Relaxed structures from a DFT study of gaseous Zr(MeCp); name: (methylcyclopentadienyl)zirconium

They can include metastable forms and fragments. An ion may have rearranged or come apart. Learned potentials proposed many of the starting structures.

The neutral form of Zr(MeCp) (6 C, 7 H and 1 Zr atoms, quartet), relaxed in ωB97X-D3(BJ):
14
pbc="F F F"
Zr -1.453 -1.479 0.046
C 0.643 -0.587 0.829
C 0.343 0.063 -0.405
C 1.16 -0.005 -1.665
C -0.839 0.836 -0.207
C -1.27 0.658 1.14
C -0.354 -0.223 1.78
H 1.498 -1.24 1.01
H 0.529 0.131 -2.558
H 1.677 -0.972 -1.756
H 1.928 0.787 -1.675
H -1.318 1.465 -0.958
H -2.144 1.119 1.6
H -0.402 -0.554 2.818

The cation of Zr(MeCp) (6 C, 7 H and 1 Zr atoms, charge +1, triplet), relaxed in ωB97X-D3(BJ):
14
pbc="F F F"
Zr 0.867 -0.516 1.834
C -0.363 -1.129 -0.134
C 0.267 0.103 -0.46
C 1.279 0.322 -1.548
C -0.241 1.088 0.428
C -1.204 0.477 1.286
C -1.28 -0.904 0.936
H -0.192 -2.079 -0.644
H 0.759 0.582 -2.484
H 1.96 1.152 -1.309
H 1.872 -0.584 -1.742
H 0.041 2.142 0.428
H -1.809 0.988 2.037
H -1.955 -1.644 1.37

The anion of Zr(MeCp) (6 C, 7 H and 1 Zr atoms, charge -1, triplet), relaxed in ωB97X-D3(BJ):
14
pbc="F F F"
Zr -1.487 -1.49 0.017
C 0.646 -0.611 0.809
C 0.339 0.067 -0.408
C 1.151 0.032 -1.673
C -0.831 0.851 -0.179
C -1.249 0.651 1.171
C -0.335 -0.254 1.783
H 1.488 -1.287 0.962
H 0.512 0.186 -2.556
H 1.652 -0.942 -1.792
H 1.931 0.818 -1.675
H -1.319 1.491 -0.916
H -2.118 1.105 1.647
H -0.381 -0.615 2.81
